Relaxed structures: I-42d AgInS2(110) on Fd-3m Ge(110)

1 cell of AgInS2(110) on 2 of Ge(110), with [1-1-1] along [1-1-2]; the film is strained by +0.8% and −3.7% in the plane and +1.3% along its normal. The learned potential PET-MAD placed the film on the substrate, for up to three pairs of terminations. DFT then relaxed up to 6 Å on each side of the interface, with the rest of the substrate held and the rest of the film rigid, and the same atoms of each slab alone.

The interface (11 Ag, 44 Ge, 4 H, 11 In and 22 S atoms), relaxed in r2SCAN+rVV10:
92
Lattice="4.0008 5.658 0 -4.0008 5.658 0 0 0 60.48" pbc="T T F"
H 0.011 1.942 7.836
H -1.999 5.136 7.832
H 2.002 5.136 7.832
H 0.011 7.6 7.836
Ge 0.004 2.852 9.077
Ge -1.997 4.229 9.077
Ge 2.004 4.229 9.077
Ge 0.004 8.509 9.077
Ge 0.004 1.418 11.049
Ge -1.997 5.659 11.049
Ge 2.004 5.659 11.049
Ge 0.004 7.076 11.049
Ge 0.002 2.829 13.051
Ge -1.998 4.246 13.051
Ge 2.003 4.246 13.051
Ge 0.002 8.487 13.051
Ge 0 1.414 15.052
Ge -2 5.658 15.052
Ge 2 5.658 15.052
Ge 0 7.073 15.052
Ge 0 2.829 17.052
Ge -2 4.244 17.052
Ge 2 4.244 17.052
Ge 0 8.487 17.052
Ge 0 1.414 19.053
Ge -2 5.658 19.053
Ge 2 5.658 19.053
Ge 0 7.073 19.053
Ge 0 2.829 21.053
Ge -2 4.244 21.053
Ge 2 4.244 21.053
Ge 0 8.487 21.053
Ge 0 1.414 23.053
Ge -2 5.658 23.053
Ge 2 5.658 23.053
Ge 0 7.073 23.053
Ge 0.001 2.835 25.039
Ge -0.004 8.483 25.044
Ge -2.006 4.243 25.078
Ge 2.004 4.245 25.063
Ge -0.004 1.401 27.016
Ge -1.981 5.676 27.095
Ge 1.978 5.675 27.063
Ge 0.002 7.112 27.059
Ge 0.019 2.812 29.006
Ge -2.077 4.082 28.999
Ge 2.072 4.138 28.983
Ge -0.028 8.291 29.189
In -0.052 1.136 30.992
S 2.023 5.202 31.035
S -2.036 5.193 31.126
Ag 0.015 6.753 31.116
Ag 1.879 3.836 33.117
S -0.082 2.238 33.223
In -2.06 3.689 33.192
S -0.085 7.965 33.332
S -2.054 5.093 35.233
Ag -0.097 0.925 35.383
S 1.879 5.079 35.357
In -0.081 6.565 35.352
Ag -2.084 3.815 37.443
In 1.911 3.757 37.437
S -0.108 7.959 37.383
S -0.064 2.289 37.485
In -0.088 0.928 39.543
S 1.936 5.12 39.495
Ag -0.083 6.647 39.533
S -2.107 5.129 39.597
S -0.108 2.301 41.594
In -2.09 3.757 41.647
Ag 1.917 3.815 41.654
S -0.064 7.947 41.695
Ag -0.083 0.989 43.744
S -2.065 5.12 43.705
S 1.893 5.129 43.808
In -0.088 6.586 43.754
S -0.108 7.959 45.804
S -0.064 2.289 45.906
Ag -2.084 3.815 45.865
In 1.911 3.757 45.858
In -0.063 0.918 47.946
Ag -0.082 6.593 47.91
S -2.119 5.083 48.028
S 1.962 5.09 47.961
S -0.051 2.418 49.91
In -2.183 3.658 50.066
S -0.218 7.944 50.072
Ag 1.903 4.1 50.351
Ag -0.241 0.575 51.522
In 0.016 6.07 51.624
S -2.099 4.99 52.123
S 1.911 5.111 52.648

The strained slab of I-42d AgInS2(110) alone (11 Ag, 11 In and 22 S atoms), relaxed in r2SCAN+rVV10:
44
Lattice="4.0008 5.658 0 -4.0008 5.658 0 0 0 35.84" pbc="T T F"
S 1.923 5.133 6.914
S -2.07 5.024 7.46
In -0.192 0.436 7.951
Ag 0.089 6.263 8.052
Ag 1.927 4.12 9.21
S 0.048 2.308 9.505
In -1.981 3.689 9.513
S -0.115 8.105 9.663
S -2.045 5.108 11.555
S 1.865 5.107 11.61
In -0.101 6.605 11.625
Ag -0.095 0.943 11.656
Ag -2.074 3.839 13.722
In 1.92 3.781 13.715
S -0.098 7.983 13.661
S -0.055 2.313 13.763
In -0.078 0.952 15.821
S 1.945 5.144 15.773
Ag -0.073 6.671 15.811
S -2.098 5.153 15.876
S -0.098 2.325 17.872
In -2.08 3.781 17.926
Ag 1.927 3.839 17.933
S -0.055 7.971 17.974
Ag -0.073 1.013 20.022
S -2.055 5.144 19.984
In -0.078 6.61 20.032
S 1.903 5.153 20.087
Ag -2.074 3.839 22.143
In 1.92 3.781 22.137
S -0.098 7.983 22.083
S -0.055 2.313 22.185
In -0.054 0.942 24.225
S 1.972 5.114 24.239
Ag -0.073 6.617 24.189
S -2.109 5.107 24.307
S -0.041 2.442 26.188
In -2.173 3.682 26.345
S -0.208 7.968 26.35
Ag 1.913 4.124 26.63
Ag -0.231 0.599 27.8
In 0.026 6.094 27.902
S -2.09 5.014 28.401
S 1.921 5.135 28.926
